Relaxed structures: amorphous SiO2/HfO2 with an oxide layer of 50% Al and 50% Pr

Each slab has the added oxide between SiO2 below and HfO2 above. Learned potentials melted, quenched and relaxed it. DFT then relaxed only its middle, for up to 12 steps.

A slab (Al4Hf24O108Pr4Si24), relaxed in r2SCAN:
164
Lattice="10.5 0 0 0 10.5 0 0 0 29" pbc="T T F"
O 5.676 0.878 5.166
O 5.989 3.707 5.299
O 4.788 8.552 5.382
O 7.83 5.786 5.574
O 5.156 6.067 5.929
Si 5.959 2.256 6.049
O -0.001 6.681 6.021
Si 5.198 10.013 5.986
Si 6.423 5.077 6.075
O 2.629 6.923 6.061
Si 4.192 7.309 6.288
O 2.158 2.069 6.443
O 1.403 4.589 6.438
Si 8.938 6.659 6.429
O 8.448 8.192 6.422
O 8.978 0.225 6.657
O 7.445 2.252 6.672
O 3.774 10.405 6.655
Si 1.363 6.176 6.761
O 10.113 2.678 6.964
O 6.44 9.789 7.007
O 4.737 2.256 7.149
Si 1.163 3.161 7.125
Si 3.377 1.341 7.239
Si 8.029 9.513 7.215
Si 8.837 1.728 7.269
O 6.666 4.734 7.669
O 8.926 6.031 7.939
O 4.245 7.67 7.886
O 1.363 6.406 8.389
O 6.693 7.176 8.51
Si 7.486 5.762 8.623
O 2.813 1.052 8.736
O 1.645 3.34 8.68
O 8.263 9.516 8.825
O 8.643 1.626 8.877
Si 5.213 7.354 9.127
Si 2.341 2.294 9.741
Si 8.57 0.288 9.807
Si 1.017 6.63 9.907
O 5.255 8.744 9.984
O 7.569 5.07 10.067
O 0.022 7.885 10.08
O 4.779 6.199 10.159
O 9.986 10.429 10.488
O 3.22 3.383 10.582
O 0.364 5.314 10.551
O 2.368 6.962 10.714
O 1.657 1.47 10.976
O 7.586 0.501 11.057
Si 0.068 9.094 11.143
O 3.803 10.491 11.311
Si 3.752 6.523 11.383
Si 4.778 9.235 11.428
O 1.566 9.387 11.599
Si 7.805 5.112 11.67
Si 2.312 0.287 11.895
O 8.233 6.684 11.922
O 9.131 4.213 12.089
Si 0.118 4.854 12.078
Si 2.968 3.782 12.157
O 4.247 7.862 12.226
O 3.568 5.289 12.359
O 5.942 9.689 12.437
O 9.828 8.654 12.516
Si 7.098 0.397 12.611
O 1.345 3.922 12.551
O 6.559 4.799 12.594
Si 9.263 7.234 13.031
O 3.676 2.75 13.086
O 0.071 6.187 13.086
O 6.712 1.837 13.158
O 2.302 0.469 13.479
O 7.885 10.12 13.794
Al 3.431 1.553 14.302
Al 6.401 4.783 14.332
O 8.592 7.384 14.459
Pr 5.982 8.409 14.608
O 4.863 0.705 14.816
Al 6.077 1.94 14.807
O 5.477 6.136 15
O 5.384 3.552 15.13
Pr 1.875 7.736 15.08
O 7.96 4.765 15.158
O 2.663 5.536 15.284
Pr 9.034 0.121 15.699
O 2.57 2.259 15.667
O 4.004 8.435 15.714
O 0.745 9.747 15.753
O 7.373 1.791 15.999
O 10.411 1.914 16.065
Pr 0.93 4.133 16.139
Hf 8.576 6.257 16.256
O 0.037 6.696 16.324
Hf 4.271 5.054 16.356
O 7.294 7.839 16.521
Hf 1.529 0.839 16.598
O 9.223 4.47 17.491
O 6.131 4.55 17.544
O 2.085 7.929 17.462
Hf 7.54 3.017 17.569
O 3.065 10.384 17.61
O 2.495 4.434 17.722
Hf 4.013 8.471 17.715
O 4.444 6.46 17.855
O 9.274 9.459 17.89
O 5.801 9.574 17.918
Hf 0.335 7.848 18.279
Hf 7.417 8.401 18.445
O 8.938 6.877 18.481
O 0.859 1.016 18.565
O 8.82 1.881 18.65
O 6.225 2.004 18.608
O 0.856 6.242 19.279
Hf 9.523 0.305 19.414
Hf 9.498 5.071 19.419
Hf 5.685 5.33 19.358
Hf 2.478 0.234 19.523
Hf 5.579 0.452 19.469
Al 2.167 4.857 19.463
O 6.443 7.124 19.48
O 3.905 1.456 19.838
O 7.581 4.343 19.815
O 3.938 9.247 19.821
O 0.61 3.922 19.925
O 3.91 4.52 19.934
O 0.592 9.259 19.856
O 7.58 9.858 19.894
O 2.282 0.088 21.563
O 5.782 0.092 21.563
O 9.274 0.093 21.564
O 2.283 5.338 21.562
O 5.78 5.341 21.562
O 9.274 5.342 21.562
O 2.287 2.812 21.754
O 5.787 2.815 21.759
O 9.286 2.816 21.76
O 2.287 8.063 21.755
O 5.787 8.065 21.76
O 9.285 8.067 21.76
Hf 0.536 3.929 22.046
Hf 4.036 3.93 22.046
Hf 7.535 3.932 22.049
Hf 0.537 9.179 22.047
Hf 4.038 9.179 22.048
Hf 7.535 9.182 22.051
Hf 2.287 1.343 23.146
Hf 5.786 1.344 23.149
Hf 9.285 1.346 23.149
Hf 2.287 6.592 23.145
Hf 5.787 6.592 23.148
Hf 9.285 6.595 23.148
O 0.533 0.05 23.516
O 4.037 0.049 23.519
O 7.532 0.053 23.523
O 0.533 5.3 23.514
O 4.036 5.298 23.518
O 7.531 5.302 23.521
O 0.539 2.491 23.573
O 4.034 2.491 23.573
O 7.537 2.494 23.575
O 0.539 7.74 23.572
O 4.036 7.74 23.574
O 7.538 7.743 23.575

A slab (Al4Hf24O108Pr4Si24), relaxed in r2SCAN:
164
Lattice="10.5 0 0 0 10.5 0 0 0 29" pbc="T T F"
O 1.223 1.496 5.415
O 0.797 4.043 5.408
O 8.543 4.627 5.384
O 10.306 6.548 5.406
O 5.775 4.204 5.644
O 3.434 2.932 5.699
O 0.224 9.252 5.743
Si 10.056 5 5.888
Si 1.808 2.898 6.024
Si 1.114 0.074 6.196
Si 7.151 4.893 6.208
O 6.842 6.506 6.24
O 2.092 7.518 6.236
O 2.669 10.062 6.249
Si 0.482 7.724 6.288
O 4.549 8.046 6.546
Si 4.738 3.371 6.602
Si 3.081 8.616 6.883
Si 5.918 7.465 7.177
O 5.706 2.26 7.372
O 10.038 4.964 7.519
O 0.391 0.531 7.564
O 8.363 1.619 7.749
O 1.788 3.089 7.661
O 7.397 4.171 7.654
O 6.677 8.809 7.659
O 4.088 4.281 7.798
O 0.072 7.45 7.863
Si 7.131 2.637 8.139
Si 9.507 0.617 8.372
O 2.691 8.867 8.449
Si 2.647 4.184 8.534
O 1.87 5.605 8.523
Si 0.286 5.98 8.544
O 5.611 6.534 8.469
O 8.942 9.605 8.476
Si 7.537 9.067 9.004
O 9.939 1.325 9.748
O 4.441 10.246 9.714
O 7.02 2.653 9.755
O 7.471 7.666 9.861
Si 2.948 9.612 9.852
O 2.873 3.582 9.979
Si 6.192 6.639 9.981
O 6.965 10.164 10.045
O 10.305 5.831 10.082
O 2.028 0.339 10.394
O 6.575 5.27 10.726
Si 5.564 10.359 10.855
O 4.991 7.053 10.968
O 2.922 8.464 10.979
Si 9.795 1.934 11.205
Si 6.936 2.268 11.324
O 9.945 3.528 11.277
O 5.671 1.305 11.541
Si 0.062 5.024 11.477
Si 2.859 3.814 11.566
O 8.322 1.496 11.747
O 1.631 4.852 11.868
Si 4.188 8.072 11.928
Si 1.954 0.877 11.956
O 4.271 4.421 12.033
O 5.276 9.305 12.036
O 0.316 1.139 12.194
O 2.596 2.35 12.176
Si 5.844 4.852 12.158
O 6.758 3.482 12.362
O 9.775 5.761 12.698
O 0.244 8.339 12.809
O 2.563 10.305 12.935
O 3.63 7.575 13.331
O 6.079 5.692 13.48
Pr 9.168 10.181 13.596
Si 10.148 7.08 13.66
Hf 1.967 8.74 14.08
O 8.308 2.098 14.495
O 8.919 7.621 14.524
Pr 7.923 4.317 14.646
O 0.942 6.733 14.604
O 0.588 10.108 14.874
Pr 4.439 5.915 15.499
O 5.877 0.838 15.563
O 2.773 1.077 15.649
O 8.495 10.233 15.625
Al 7.54 1.19 15.798
O 2.824 8.508 15.789
O 6.001 4.202 15.879
O 9.864 4.719 15.905
O 2.48 4.77 15.954
Al 1.188 0.712 16.141
Al 0.909 5.617 16.107
Al 4.345 0.919 16.259
Pr 9.319 8.513 16.936
O 0.609 2.067 17.174
O 7.83 2.173 17.303
O 0.984 7.108 17.269
O 7.342 7.328 17.442
O 4.338 2.275 17.482
O 0.988 10.016 17.515
O 4.398 7.451 17.568
O 4.311 10.114 17.597
O 4.347 4.806 17.742
Hf 2.65 3.612 17.841
Hf 9.576 3.559 17.825
O 7.85 4.666 17.78
Hf 2.566 8.623 17.789
Hf 6.091 3.563 17.86
O 0.844 4.643 17.878
O 7.59 9.938 17.886
Hf 6.005 8.708 18.154
O 9.514 7.256 19.085
Hf 0.721 0.799 19.169
Hf 4.258 0.932 19.24
Hf 7.858 0.879 19.197
O 2.454 2.04 19.184
Hf 0.71 6.189 19.222
Hf 7.786 6.173 19.165
O 6.088 2.015 19.279
O 9.563 2.091 19.26
Hf 4.299 6.161 19.265
O 2.511 7.284 19.344
O 2.649 4.732 19.622
O 6.035 4.776 19.606
O 9.56 4.769 19.638
O 6.032 7.334 19.62
O 2.568 10 19.595
O 5.875 10.023 19.721
O 9.598 10.109 19.662
O 0.783 0.681 21.311
O 4.29 0.677 21.306
O 7.795 0.677 21.306
O 0.793 5.933 21.32
O 4.299 5.932 21.311
O 7.794 5.93 21.315
O 0.791 3.407 21.509
O 4.294 3.404 21.497
O 7.793 3.402 21.506
O 7.793 8.649 21.507
O 0.789 8.652 21.512
O 4.29 8.652 21.505
Hf 2.544 4.523 21.796
Hf 6.044 4.521 21.794
Hf 9.541 4.522 21.802
Hf 2.539 9.769 21.794
Hf 6.042 9.766 21.789
Hf 9.539 9.77 21.795
Hf 0.789 1.934 22.896
Hf 4.292 1.934 22.888
Hf 7.79 1.93 22.892
Hf 0.791 7.185 22.905
Hf 4.292 7.183 22.898
Hf 7.791 7.182 22.902
O 2.539 0.642 23.262
O 6.042 0.638 23.258
O 9.537 0.639 23.269
O 2.545 3.082 23.318
O 6.038 3.08 23.318
O 9.539 3.081 23.326
O 2.55 5.891 23.27
O 6.043 5.888 23.271
O 9.54 5.89 23.277
O 2.541 8.334 23.326
O 6.041 8.332 23.322
O 9.539 8.333 23.33

A slab (Al4Hf24O108Pr4Si24), relaxed in r2SCAN:
164
Lattice="10.5 0 0 0 10.5 0 0 0 29" pbc="T T F"
O 4.267 8.167 5.247
O 5.078 5.465 5.301
O 4.216 2.88 5.376
O 3.462 0.288 5.49
O 9.48 2.924 5.688
O 6.843 3.628 5.74
O 1.594 2.156 5.77
Si 5.203 6.975 5.927
O 1.657 8.867 5.886
Si 3.172 1.799 6.047
Si 5.261 3.991 6.001
O 6.788 7.422 6.029
Si 3.259 9.254 5.998
O 10.28 0.239 6.123
O 8.656 5.58 6.21
Si 0.085 1.847 6.319
Si 8.335 3.964 6.314
O 9.494 8.159 6.259
Si 0.212 9.227 6.61
Si 8.275 7.118 6.691
O 4.516 6.729 7.366
O 4.916 3.97 7.613
O 3.715 9.208 7.568
O 3.427 1.845 7.658
O 0.013 2.103 7.92
O 8.313 3.641 7.895
O 0.502 9.185 8.228
O 8.092 7.309 8.311
Si 3.869 7.798 8.366
Si 4.4 2.756 8.586
Si 9.313 2.744 8.789
O 2.362 7.375 8.794
O 5.733 1.923 8.981
Si 1.157 8.317 9.411
O 8.336 1.617 9.495
O 4.913 7.731 9.602
Si 8.8 7.192 9.787
O 3.676 3.193 9.94
O 10.405 7.393 9.86
Si 6.81 1.281 9.961
O 9.851 3.709 9.958
O 6.609 10.178 10.068
O 8.488 5.766 10.465
O 1.721 9.323 10.561
O 8.098 8.246 10.781
O 1.296 2.618 10.928
Si 5.066 7.053 11.069
Si 2.868 2.606 11.213
Si 0.317 3.864 11.229
O 1.202 5.254 11.218
O 3.647 6.331 11.28
Si 6.919 9.192 11.306
O 6.361 1.772 11.423
O 3.112 1.034 11.533
O 6.164 5.936 11.513
Si 7.689 5.434 11.834
O 5.619 8.364 11.88
Si 2.022 10.298 11.853
O 7.659 3.828 12.037
Si 2.573 5.423 12.071
O 3.078 3.833 12.321
O 0.714 0.332 12.589
O 7.474 9.911 12.639
Si 6.676 2.723 12.677
O 10.248 3.728 12.746
O 2.893 9.347 12.878
O 8.489 5.97 13.147
O 5.455 3.301 13.431
O 2.514 6.043 13.534
O 5.119 0.198 13.735
O 7.429 1.648 13.742
Si 6.737 0.146 13.903
Al 9.607 4.861 13.998
Pr 9.896 1.368 14.105
Si 3.835 9.787 14.142
Pr 4.049 4.462 14.708
O 4.225 8.415 14.882
O 8.725 3.726 15.068
O 0.423 5.405 15.107
O 2.795 0.037 15.159
Pr 1.82 7.536 15.242
O 7.17 9.908 15.233
O 6.012 5.426 15.322
O 0.989 2.551 15.463
Pr 6.452 7.751 15.634
O 10.003 10.165 15.665
Al 2.342 1.51 15.944
Al 7.498 4.713 15.867
O 3.672 2.631 16.046
O 8.333 6.253 16.092
O 3.182 6.134 16.234
Al 0.741 4.134 16.282
O 10.423 7.976 17.426
Hf 9.26 9.985 17.422
O 1.996 4.096 17.586
O 7.388 4.143 17.574
O 10.039 4.516 17.622
O 5.107 8.148 17.635
O 2.392 0.998 17.686
O 10.268 1.347 17.698
O 2.529 8.23 17.729
O 7.829 8.291 17.683
O 4.941 1.002 17.822
O 7.794 1.057 17.761
O 4.686 4.61 17.912
Hf 9.088 6.549 17.892
Hf 3.81 2.792 18.093
Hf 3.842 6.486 18.063
Hf 8.922 2.772 18.18
Hf 3.837 9.844 18.168
Hf 1.117 8.116 19.197
O 0.009 9.828 19.166
Hf 6.427 0.993 19.282
Hf 1.059 1.121 19.278
Hf 1.035 4.55 19.317
Hf 6.276 4.569 19.279
Hf 6.526 8.156 19.292
O 0.048 6.349 19.408
O 5.294 2.79 19.535
O 5.352 6.415 19.501
O 10.419 2.876 19.638
O 2.543 6.26 19.616
O 7.84 6.301 19.552
O 5.217 9.755 19.604
O 2.509 2.787 19.726
O 2.518 9.872 19.733
O 7.76 2.821 19.78
O 7.732 9.834 19.792
O 1.382 1.073 21.39
O 6.632 1.07 21.391
O 1.382 4.571 21.392
O 6.63 4.572 21.392
O 1.382 8.072 21.39
O 6.632 8.068 21.39
O 3.91 1.072 21.591
O 9.162 1.069 21.59
O 3.91 4.575 21.59
O 9.16 4.566 21.591
O 3.911 8.072 21.589
O 9.16 8.069 21.588
Hf 2.799 2.823 21.875
Hf 8.049 2.817 21.876
Hf 2.799 6.324 21.875
Hf 8.049 6.318 21.875
Hf 2.799 9.821 21.875
Hf 8.05 9.82 21.875
Hf 0.138 1.067 22.978
Hf 5.385 1.07 22.978
Hf 0.136 4.566 22.978
Hf 5.384 4.572 22.979
Hf 0.135 8.068 22.977
Hf 5.387 8.07 22.977
O 1.433 2.819 23.348
O 6.68 2.819 23.347
O 1.433 6.322 23.349
O 6.684 6.323 23.35
O 1.433 9.819 23.348
O 6.682 9.823 23.347
O 4.239 2.824 23.403
O 9.492 2.817 23.403
O 4.242 6.324 23.402
O 9.493 6.318 23.4
O 4.241 9.82 23.402
O 9.492 9.818 23.402

A slab (Al4Hf24O108Pr4Si24), relaxed in r2SCAN:
164
Lattice="10.5 0 0 0 10.5 0 0 0 29" pbc="T T F"
O 6.141 0.869 5.23
O 5.346 5.989 5.409
O 4.824 8.987 5.351
O 8.602 1.873 5.517
O 6.362 3.542 5.457
O 3.577 0.885 5.851
Si 7.016 2.098 5.857
Si 4.957 0.007 5.959
O 0.947 1.643 5.991
O 10.083 3.88 5.98
O 9.335 6.486 6.041
Si 5.143 7.518 6.019
O 1.465 5.712 6.085
Si 9.977 2.309 6.326
Si 5.979 4.816 6.387
Si 10.425 5.354 6.537
O 6.708 7.78 6.499
O 1.809 9.721 6.643
Si 2.174 0.802 6.671
Si 7.979 6.825 6.917
O 3.753 7.246 6.882
O 7.331 5.355 7.106
Si 2.366 6.455 7.236
O 6.782 2.084 7.47
O 5.356 10.391 7.556
O 5.014 4.557 7.667
O 1.222 7.476 7.781
O 9.706 1.882 7.873
Si 1.21 9.049 7.991
O 10.347 5.186 8.152
O 8.545 7.534 8.237
Si 6.513 0.741 8.327
O 2.41 1.189 8.267
O 10.334 9.829 8.266
O 7.905 10.429 8.346
O 2.702 5.34 8.363
Si 9.359 0.531 8.707
Si 4.13 4.897 8.984
Si 9.4 6.362 9.207
O 2.138 9.385 9.308
O 4.533 6.432 9.427
Si 2.428 0.427 9.731
O 6.088 1.301 9.752
O 8.589 5.167 9.949
O 9.376 1.051 10.203
Pr 10.05 3.502 10.197
O 4.372 3.933 10.227
O 10.341 7.035 10.299
O 3.776 0.533 10.597
O 1.248 1.122 10.607
O 5.323 8.468 10.832
Si 4.472 7.09 10.888
Si 5.218 1.069 11.085
Si 10.448 0.708 11.625
O 5.321 5.94 11.716
O 3.113 7.287 11.739
Si 5.013 4.129 11.794
O 10.137 9.684 11.896
O 6.162 0.098 12.013
O 5.158 2.387 11.995
O 0.96 4.01 12.142
O 9.649 2.103 12.195
Si 5.939 8.985 12.265
O 6.561 4.217 12.433
Pr 10.481 7.575 12.501
O 7.168 7.977 12.583
O 3.662 4.302 12.734
O 1.024 1.032 13.136
Si 2.149 4.53 13.183
Hf 6.78 6.105 13.326
Al 0.319 2.735 13.407
O 4.762 8.909 13.369
Pr 7.253 2.211 13.631
O 8.931 5.894 13.632
O 1.837 6.041 13.675
Hf 3.351 7.587 13.82
O 1.891 9.096 13.959
Si 1.868 0.193 14.311
O 7.929 0.219 14.332
O 1.763 3.374 14.334
O 5.166 6.486 14.334
O 9.534 3.362 14.456
O 3.356 0.833 14.551
Si 8.876 4.798 14.862
O 7.277 4.453 14.955
O 5.83 2.069 15.502
O 7.329 7.829 15.466
Al 4.682 0.714 15.729
O 1.137 0.797 15.663
O 3.392 7.219 15.864
Hf 7.717 9.768 15.937
O 3.824 4.133 16.139
O 5.543 9.748 16.059
Hf 2.283 2.657 16.233
O 9.471 5.411 16.228
O 9.657 9.45 16.229
Hf 5.58 7.508 16.268
O 1.518 4.711 16.719
Al 3.044 5.68 16.674
Hf 5.82 3.739 16.776
O 6.18 5.66 17.013
O 3.715 1.421 17.095
Si 0.164 5.401 17.344
Hf 10.273 0.374 17.357
O 8.229 0.723 17.578
O 0.889 2.249 17.624
O 0.62 6.891 17.694
O 7.296 3.394 18.131
O 5.915 8.053 18.139
O 3.76 6.148 18.202
O 4.66 3.383 18.57
O 10.042 4.57 18.589
O 0.457 9.769 18.77
Pr 7.631 5.762 18.939
Al 7.7 1.846 18.955
O 3.876 9.807 18.97
Hf 4.126 1.234 19.119
Hf 4.306 7.95 19.34
Hf 0.562 7.936 19.407
Hf 0.647 3.061 19.485
O 6.081 1.386 19.743
O 2.091 4.438 19.693
Hf 3.958 4.791 19.72
O 9.344 1.933 19.768
O 2.356 1.748 19.912
O 9.363 7.033 19.892
O 5.593 6.309 20.013
O 2.4 7.284 19.964
O 0.602 3.029 21.558
O 4.095 3.032 21.556
O 7.603 3.029 21.555
O 0.601 8.279 21.553
O 4.096 8.281 21.553
O 7.603 8.279 21.55
O 0.605 0.502 21.747
O 4.103 0.506 21.747
O 7.605 0.504 21.748
O 0.606 5.751 21.748
O 4.103 5.755 21.747
O 7.605 5.753 21.742
Hf 2.353 1.623 22.04
Hf 5.855 1.621 22.039
Hf 9.355 1.621 22.04
Hf 2.353 6.872 22.039
Hf 5.856 6.871 22.034
Hf 9.356 6.87 22.035
Hf 0.605 4.286 23.142
Hf 4.104 4.288 23.139
Hf 7.606 4.287 23.135
Hf 0.604 9.534 23.137
Hf 4.103 9.538 23.137
Hf 7.605 9.533 23.136
O 2.353 2.996 23.512
O 5.853 2.997 23.507
O 9.355 2.993 23.51
O 2.351 8.245 23.508
O 5.854 8.245 23.502
O 9.353 8.242 23.505
O 2.355 0.187 23.566
O 5.854 0.185 23.565
O 9.355 0.184 23.567
O 2.356 5.438 23.569
O 5.857 5.437 23.562
O 9.353 5.436 23.564

A slab (Al4Hf24O108Pr4Si24), relaxed in r2SCAN:
164
Lattice="10.5 0 0 0 10.5 0 0 0 29" pbc="T T F"
O 1.266 4.502 5.242
O 9.204 5.132 5.419
O 0.423 7.21 5.351
O 2.024 1.841 5.568
O 6.231 4.824 5.607
O 1.295 9.807 5.636
O 7.524 7.031 5.676
Si 0.225 5.643 5.807
O 9.134 9.117 5.79
O 6.347 9.361 5.757
O 3.734 3.728 5.951
Si 7.704 5.474 6.014
Si 2.143 3.384 6.071
Si 0.193 8.676 6.076
Si 7.675 8.526 6.237
O 3.873 10.435 6.159
Si 2.305 0.413 6.301
Si 4.957 4.532 6.636
Si 5.14 9.681 6.832
O 4.251 5.845 7.274
O 0.579 5.734 7.401
O 1.551 3.405 7.613
O 7.866 5.01 7.562
O 4.654 8.32 7.572
O 0.396 8.59 7.667
O 2.048 0.667 7.885
O 5.615 3.677 7.853
O 7.579 8.41 7.863
O 5.914 10.472 8.034
O 7.849 2.363 8.302
Si 7.139 3.821 8.382
Si 4.088 7.032 8.361
Si 1.022 4.642 8.525
O 2.556 7.418 8.712
Si 7.001 9.549 8.857
Si 1.189 8.236 9.015
O 8.227 10.486 9.317
Si 2.015 0.601 9.509
O 10.262 4.642 9.549
O 2.296 4.967 9.509
Si 7.828 1.504 9.715
O 4.875 6.578 9.678
O 1.7 9.538 9.831
O 0.149 7.317 9.885
O 3.475 1.185 9.986
O 7.167 4.203 9.958
O 6.223 8.877 10.082
O 0.828 1.406 10.274
O 6.292 1.46 10.276
Si 10.225 5.927 10.602
Si 4.747 1.443 10.96
O 8.823 1.897 10.951
Si 2.291 4.932 11.135
O 8.745 5.923 11.231
Si 4.865 6.528 11.279
Si 7.466 4.921 11.363
Si 10.31 1.43 11.575
O 2.414 3.42 11.604
Si 5.785 9.208 11.594
O 0.902 5.595 11.68
O 4.885 0.025 11.817
O 3.488 5.841 11.803
O 6.197 5.816 11.776
O 4.836 7.964 12.023
O 4.894 2.568 12.067
O 10.117 0.019 12.315
O 7.14 9.54 12.39
O 7.628 3.856 12.581
O 0.306 2.547 12.67
O 1.512 8.31 12.936
Si 1.842 3.015 13.101
Pr 6.633 1.513 13.21
Al 0.298 9.383 13.49
O 2.678 1.796 13.741
Al 7.766 8.859 13.898
O 9.393 8.237 13.973
O 2.207 4.295 14.063
Pr 2.664 6.961 14.128
Si 7.907 4.252 14.217
O 9.209 5.172 14.205
O 6.382 7.949 14.472
O 7.91 2.737 14.833
O 6.572 4.962 14.787
Al 9.584 6.702 14.933
O 0.906 10.279 14.875
O 7.451 10.295 14.889
O 3.733 9.046 15.018
O 4.923 1.007 15.056
Hf 2.741 0.338 15.199
Pr 3.895 3.453 15.525
Al 6.28 6.537 15.609
O 0.722 6.655 15.609
Hf 5.588 9.571 15.654
O 4.466 6.07 15.767
O 8.158 6.855 16.034
O 2.32 2.029 16.449
Pr 8.13 1.272 16.773
O 5.749 7.918 17.006
O 2.62 10.204 17.308
O 10.066 2.407 17.376
O 2.737 4.875 17.37
O 9.861 10.299 17.412
O 6.223 10.467 17.369
O 9.758 5.014 17.492
Hf 1.028 6.15 17.542
O 6.361 5.432 17.633
Hf 1.025 1.049 17.712
Hf 4.38 6.492 17.817
Hf 8.283 6.384 17.98
O 2.526 7.465 17.955
O 4.617 2.988 18.25
O 10.155 7.444 18.302
O 7.802 2.788 18.584
Hf 9.789 3.615 18.923
Hf 2.845 3.721 19.028
Hf 6.242 3.92 19.005
O 7.813 8.012 18.991
Hf 2.951 9.219 19.013
Hf 9.564 9.235 19.046
Hf 6.186 9.268 18.968
O 1.289 2.438 19.182
O 4.61 7.943 19.248
O 1.055 5.039 19.413
O 1.023 10.156 19.448
O 4.427 5.188 19.506
O 4.492 10.442 19.538
O 7.974 10.445 19.522
O 8.11 5.089 19.553
O 6.272 3.947 21.144
O 2.769 3.956 21.141
O 9.769 3.951 21.141
O 2.764 9.202 21.14
O 6.27 9.198 21.146
O 9.76 9.201 21.144
O 2.769 1.226 21.342
O 6.269 1.223 21.349
O 9.767 1.226 21.345
O 2.767 6.478 21.326
O 6.266 6.472 21.334
O 9.764 6.475 21.33
Hf 1.016 0.112 21.63
Hf 4.517 0.112 21.636
Hf 8.018 0.109 21.637
Hf 1.015 5.361 21.619
Hf 4.515 5.359 21.624
Hf 8.016 5.356 21.624
Hf 2.769 2.697 22.726
Hf 6.271 2.694 22.731
Hf 9.771 2.697 22.729
Hf 2.765 7.942 22.72
Hf 6.267 7.939 22.724
Hf 9.765 7.94 22.723
O 1.018 3.986 23.092
O 4.516 3.985 23.096
O 8.021 3.984 23.099
O 1.017 6.79 23.146
O 1.012 9.231 23.095
O 4.512 9.23 23.098
O 8.014 9.228 23.104
O 1.02 1.546 23.157
O 4.518 1.546 23.163
O 8.02 1.543 23.165
O 4.513 6.79 23.15
O 8.016 6.788 23.151

A slab (Al4Hf24O108Pr4Si24), relaxed in r2SCAN:
164
Lattice="10.5 0 0 0 10.5 0 0 0 29" pbc="T T F"
O 4.432 2.27 5.232
O 1.666 3.479 5.348
O 6.175 0.134 5.517
O 7.003 2.709 5.649
O 9.395 3.806 5.576
O 8.606 9.774 5.901
Si 5.783 1.675 5.959
Si 3.135 2.977 5.965
O 7.207 5.324 6.192
O 6.801 7.912 6.174
O 0.163 8.031 6.223
Si 0.353 3.848 6.3
Si 7.929 3.869 6.302
Si 7.053 9.508 6.343
O 0.58 0.2 6.457
O 3.737 4.37 6.53
Si 10.016 9.482 6.64
O 2.503 6.864 6.676
O 0.433 5.36 6.917
O 2.725 1.775 6.97
Si 6.63 6.561 7.079
Si 0.928 6.899 7.13
Si 3.577 5.791 7.276
O 0.365 2.667 7.447
O 5.041 6.431 7.367
Si 1.262 1.297 7.46
O 5.627 1.62 7.593
O 8.175 3.65 7.889
O 6.676 9.743 7.916
O 9.646 9.429 8.208
O 7.392 6.573 8.523
Si 6.426 0.661 8.651
O 2.892 5.455 8.707
O 0.65 7.372 8.685
O 1.536 0.612 8.888
O 7.923 1.244 8.914
Si 8.207 2.797 9.243
Si 10.23 8.518 9.418
O 5.63 0.307 9.982
Si 7.963 6.675 10.035
O 9.553 2.975 10.146
O 6.996 3.322 10.214
O 8.926 7.957 10.188
Si 2.8 5.389 10.313
Si 1.678 0.071 10.385
O 8.931 5.432 10.395
O 0.585 9.384 10.507
O 3.172 9.977 10.676
O 2.579 3.839 10.766
O 4.238 5.927 10.827
O 1.588 6.289 10.933
Si 4.511 0.301 11.129
O 6.741 6.71 11.105
Si 9.486 4.18 11.242
O 4.071 1.85 11.316
O 1.497 1.365 11.372
Si 2.637 2.515 11.683
Si 6.946 3.305 11.842
Si 5.501 5.953 11.814
O 0.322 4.428 12.059
O 5.869 4.425 12.255
O 6.856 1.859 12.437
O 8.417 3.807 12.439
Si 0.923 5.915 12.406
O 5.107 10.23 12.522
O 10.245 6.842 13.015
O 5.034 6.649 13.21
O 2.572 2.762 13.276
O 2.173 5.907 13.35
Al 6.034 0.919 13.572
Al 3.628 5.903 14.118
O 4.807 1.789 14.356
Si 9.386 7.036 14.426
O 8.858 8.567 14.386
Si 3.641 2.838 14.532
Pr 4.803 8.877 14.55
O 4.226 4.35 14.62
O 8.257 5.832 14.572
O 6.763 10.404 14.753
O 0.269 4.65 14.883
Hf 9.025 3.812 15.07
O 2.914 9.593 15.406
O 3.864 6.899 15.476
Al 7.765 9.232 15.548
Pr 1.253 0.555 15.596
O 9.935 2.185 15.816
O 2.783 2.411 15.832
Pr 6.066 5.595 15.786
O 10.262 7.044 15.823
O 6.583 7.953 15.894
O 7.127 3.481 15.959
Al 0.426 5.407 16.442
O 9.348 4.547 17.026
O 8.336 9.423 17.269
Pr 3.023 8.078 17.387
O 0.951 9.413 17.39
O 1.38 4.101 17.509
O 4.769 4.051 17.532
O 5.015 9.335 17.599
O 4.793 1.513 17.677
O 1.118 6.572 17.686
O 5.132 6.645 17.729
O 1.334 1.495 17.753
Hf 6.449 2.707 17.759
O 8.27 6.861 17.812
O 8.303 1.789 17.857
Hf 3.115 2.781 17.919
Hf 10.151 2.753 17.899
Hf 9.999 8.032 17.912
Hf 6.563 8.09 18.07
O 6.815 4.286 18.976
Hf 1.269 0.066 19.236
Hf 4.789 0.126 19.185
Hf 8.307 0.26 19.221
Hf 4.837 5.384 19.227
Hf 8.454 5.452 19.249
Hf 1.426 5.343 19.296
O 2.993 9.561 19.273
O 3.102 4.174 19.433
O 10.089 4.212 19.43
O 9.941 9.472 19.395
O 6.686 9.537 19.482
O 3.082 1.545 19.637
O 6.514 1.556 19.64
O 3.107 6.674 19.611
O 10.106 1.515 19.655
O 6.588 6.746 19.748
O 10.111 6.816 19.664
O 1.337 0.373 21.333
O 4.838 0.377 21.332
O 8.345 0.372 21.333
O 1.336 5.622 21.334
O 4.835 5.625 21.332
O 8.345 5.624 21.333
O 1.337 2.901 21.529
O 4.833 2.904 21.526
O 8.334 2.901 21.531
O 8.331 8.15 21.531
O 1.333 8.151 21.532
O 4.833 8.152 21.529
Hf 3.084 1.789 21.816
Hf 6.583 1.791 21.817
Hf 10.085 1.788 21.816
Hf 3.082 7.04 21.818
Hf 6.581 7.039 21.819
Hf 10.082 7.038 21.819
Hf 1.336 4.374 22.918
Hf 4.834 4.375 22.916
Hf 8.337 4.374 22.917
Hf 1.334 9.625 22.918
Hf 4.834 9.626 22.918
Hf 8.334 9.624 22.918
O 3.084 0.42 23.289
O 6.586 0.419 23.287
O 10.086 0.418 23.291
O 3.086 3.229 23.342
O 6.582 3.229 23.342
O 10.086 3.228 23.34
O 3.084 5.67 23.291
O 6.585 5.668 23.288
O 10.086 5.669 23.293
O 3.084 8.48 23.343
O 6.58 8.478 23.346
O 10.081 8.478 23.343
